Relaxed structures: Fm-3m TiC(100) on P-6m2 WC(10-10)

8 cells of TiC(100) on 9 of WC(10-10), with [010] along [0001]; the film is strained by +0.7% and −1.8% in the plane and +0.5% along its normal. The learned potential PET-MAD placed the film on the substrate, for up to three pairs of terminations. DFT then relaxed up to 6 Å on each side of the interface, with the rest of the substrate held and the rest of the film rigid, and the same atoms of each slab alone.

The interface (93 C, 48 Ti and 45 W atoms), relaxed in r2SCAN+rVV10:
186
Lattice="8.4986 0 0 0 8.7147 0 0 0 38.4" pbc="T T F"
W 2.83 0 7.526
W 5.663 0 7.526
W 8.496 0 7.526
W 2.83 2.904 7.526
W 5.663 2.904 7.526
W 8.496 2.904 7.526
W 2.83 5.809 7.526
W 5.663 5.809 7.526
W 8.496 5.809 7.526
C 1.413 1.452 8.252
C 4.246 1.452 8.252
C 7.079 1.452 8.252
C 1.413 4.357 8.252
C 4.246 4.357 8.252
C 7.079 4.357 8.252
C 1.413 7.262 8.252
C 4.246 7.262 8.252
C 7.079 7.262 8.252
W 2.831 1.452 9.957
W 5.664 1.452 9.957
W 8.497 1.452 9.957
W 2.831 4.357 9.957
W 5.664 4.357 9.957
W 8.497 4.357 9.957
W 2.831 7.262 9.957
W 5.664 7.262 9.957
W 8.497 7.262 9.957
C 1.411 0 10.813
C 4.244 0 10.813
C 7.077 0 10.813
C 1.411 2.905 10.813
C 4.244 2.905 10.813
C 7.077 2.905 10.813
C 1.411 5.81 10.813
C 4.244 5.81 10.813
C 7.077 5.81 10.813
W 0 0 12.487
W 2.833 0 12.487
W 5.666 0 12.487
W 0 2.905 12.487
W 2.833 2.905 12.487
W 5.666 2.905 12.487
W 0 5.81 12.487
W 2.833 5.81 12.487
W 5.666 5.81 12.487
C 1.416 1.452 13.326
C 4.249 1.452 13.326
C 7.082 1.452 13.326
C 1.416 4.357 13.326
C 4.249 4.357 13.326
C 7.082 4.357 13.326
C 1.416 7.262 13.326
C 4.249 7.262 13.326
C 7.082 7.262 13.326
W 0 1.434 15.01
W 2.829 1.452 15.01
W 5.67 1.452 15.01
W 2.835 4.349 14.999
W 5.664 4.349 14.999
W 0 4.357 14.974
W 0 7.283 15
W 2.829 7.262 14.993
W 5.67 7.262 14.993
C 1.421 2.896 15.815
C 7.078 2.896 15.814
C 1.417 5.822 15.797
C 4.25 5.786 15.816
C 7.082 5.822 15.797
C 4.25 8.71 15.791
C 1.394 0.005 15.898
C 7.105 0.005 15.898
C 4.25 2.901 15.872
W 0 2.892 17.418
W 0 5.866 17.41
W 2.823 2.909 17.54
W 5.676 2.909 17.54
W 2.83 5.807 17.482
W 5.669 5.807 17.481
W 2.847 8.699 17.468
W 5.652 8.699 17.468
W 0 0.026 17.733
C 4.25 7.194 18.03
C 4.25 1.352 18.244
C 1.279 4.388 18.184
C 7.22 4.388 18.183
C 1.507 7.2 18.45
C 6.992 7.2 18.45
C 1.506 1.581 18.467
C 6.993 1.581 18.467
C 4.25 4.341 18.525
C 0.001 4.383 19.162
C 4.25 0.389 19.413
C 2.11 2.265 19.727
C 6.39 2.265 19.727
C 2.095 6.647 19.765
C 6.405 6.648 19.766
C 4.25 4.524 20.041
C 0.001 0.079 20.118
Ti 2.073 0.091 20.145
Ti 6.427 0.091 20.145
Ti 0.001 2.162 20.132
Ti 2.193 4.468 20.112
Ti 6.308 4.468 20.112
Ti 0.001 6.732 20.135
Ti 4.25 6.672 20.07
Ti 4.25 2.403 20.152
C 2.141 0.121 22.195
C 6.36 0.122 22.195
C 0.001 2.307 22.195
C 4.25 2.296 22.191
C 2.104 4.478 22.179
Ti 4.251 4.499 22.225
C 6.397 4.478 22.179
C 0.001 6.635 22.204
Ti 2.127 6.656 22.248
C 4.25 6.691 22.179
Ti 6.374 6.656 22.248
Ti 0.001 0.116 22.271
Ti 4.25 0.128 22.303
Ti 2.121 2.299 22.264
Ti 6.38 2.299 22.264
Ti 0.001 4.476 22.327
C 0.001 0.121 24.364
Ti 2.124 0.12 24.394
C 4.25 0.125 24.355
Ti 6.377 0.12 24.394
Ti 0.001 2.292 24.394
C 2.126 2.301 24.353
Ti 4.251 2.314 24.386
C 6.375 2.301 24.353
C 0.001 4.478 24.352
Ti 2.139 4.481 24.389
C 4.25 4.482 24.354
Ti 6.362 4.482 24.389
Ti 0.001 6.668 24.39
C 2.126 6.661 24.352
Ti 4.251 6.653 24.381
C 6.375 6.661 24.352
Ti 0.001 0.124 26.53
C 2.126 0.123 26.538
Ti 4.25 0.124 26.53
C 6.375 0.123 26.538
C 0.001 2.301 26.538
Ti 2.126 2.303 26.53
C 4.251 2.301 26.538
Ti 6.375 2.303 26.53
Ti 0.001 4.482 26.53
C 2.126 4.48 26.538
Ti 4.25 4.482 26.53
C 6.375 4.48 26.538
C 0.001 6.659 26.538
Ti 2.126 6.66 26.53
C 4.251 6.659 26.538
Ti 6.375 6.66 26.53
C 0 0.123 28.697
Ti 2.125 0.124 28.68
C 4.25 0.123 28.697
Ti 6.374 0.124 28.68
Ti 0 2.303 28.68
C 2.125 2.301 28.697
Ti 4.25 2.303 28.68
C 6.374 2.301 28.697
C 0 4.48 28.697
Ti 2.125 4.481 28.68
C 4.25 4.48 28.697
Ti 6.374 4.481 28.68
Ti 0 6.66 28.68
C 2.125 6.659 28.697
Ti 4.25 6.66 28.68
C 6.374 6.659 28.697
Ti 0.001 0.123 30.775
Ti 4.25 0.123 30.775
Ti 2.126 2.301 30.775
Ti 6.375 2.301 30.775
Ti 0.001 4.48 30.775
Ti 4.25 4.48 30.775
Ti 2.126 6.659 30.775
Ti 6.375 6.659 30.775
C 2.126 0.123 30.877
C 6.375 0.123 30.877
C 0.001 2.302 30.877
C 4.251 2.302 30.877
C 2.126 4.481 30.877
C 6.375 4.481 30.877
C 0.001 6.66 30.877
C 4.251 6.66 30.877

The strained slab of Fm-3m TiC(100) alone (48 C and 48 Ti atoms), relaxed in r2SCAN+rVV10:
96
Lattice="8.4986 0 0 0 8.7147 0 0 0 24" pbc="T T F"
C 0.004 0.095 6.576
C 4.254 0.095 6.576
C 2.129 2.273 6.576
C 6.378 2.273 6.576
C 0.004 4.452 6.576
C 4.254 4.452 6.576
C 2.129 6.631 6.576
C 6.378 6.631 6.576
Ti 2.129 0.095 6.67
Ti 6.378 0.095 6.67
Ti 0.004 2.273 6.67
Ti 4.254 2.273 6.67
Ti 2.129 4.452 6.67
Ti 6.378 4.452 6.67
Ti 0.004 6.631 6.67
Ti 4.254 6.631 6.67
C 2.129 0.095 8.748
C 6.378 0.095 8.748
C 0.004 2.273 8.748
C 4.254 2.273 8.748
C 2.129 4.452 8.748
C 6.378 4.452 8.748
C 0.004 6.631 8.748
C 4.254 6.63 8.748
Ti 0.004 0.095 8.772
Ti 4.254 0.095 8.772
Ti 2.129 2.273 8.772
Ti 6.378 2.273 8.772
Ti 0.004 4.452 8.772
Ti 4.254 4.452 8.772
Ti 2.129 6.631 8.772
Ti 6.378 6.631 8.772
C 0.004 0.094 10.911
Ti 2.129 0.094 10.925
C 4.254 0.094 10.911
Ti 6.378 0.094 10.925
Ti 0.004 2.273 10.925
C 2.129 2.273 10.911
Ti 4.254 2.273 10.925
C 6.378 2.273 10.911
C 0.004 4.452 10.911
Ti 2.129 4.452 10.925
C 4.254 4.452 10.911
Ti 6.378 4.452 10.925
Ti 0.004 6.63 10.925
C 2.129 6.63 10.911
Ti 4.254 6.63 10.925
C 6.378 6.63 10.911
Ti 0.005 0.095 13.081
C 2.13 0.094 13.089
Ti 4.254 0.095 13.081
C 6.379 0.094 13.089
C 0.005 2.272 13.089
Ti 2.129 2.274 13.081
C 4.254 2.272 13.089
Ti 6.379 2.274 13.081
Ti 0.005 4.452 13.081
C 2.13 4.451 13.089
Ti 4.254 4.452 13.081
C 6.379 4.451 13.089
C 0.005 6.63 13.089
Ti 2.129 6.631 13.081
C 4.254 6.63 13.089
Ti 6.379 6.631 13.081
C 0.004 0.093 15.248
Ti 2.128 0.095 15.231
C 4.253 0.093 15.248
Ti 6.378 0.095 15.231
Ti 0.004 2.274 15.231
C 2.128 2.272 15.248
Ti 4.253 2.274 15.231
C 6.378 2.272 15.248
C 0.004 4.451 15.248
Ti 2.128 4.452 15.231
C 4.253 4.451 15.248
Ti 6.378 4.452 15.231
Ti 0.004 6.631 15.231
C 2.128 6.63 15.248
Ti 4.253 6.631 15.231
C 6.378 6.63 15.248
Ti 0.005 0.093 17.326
Ti 4.254 0.093 17.326
Ti 2.129 2.272 17.326
Ti 6.379 2.272 17.326
Ti 0.005 4.451 17.326
Ti 4.254 4.451 17.326
Ti 2.129 6.63 17.326
Ti 6.379 6.63 17.326
C 2.129 0.094 17.428
C 6.379 0.094 17.428
C 0.005 2.273 17.428
C 4.254 2.273 17.428
C 2.129 4.452 17.428
C 6.379 4.452 17.428
C 0.005 6.63 17.428
C 4.254 6.63 17.428
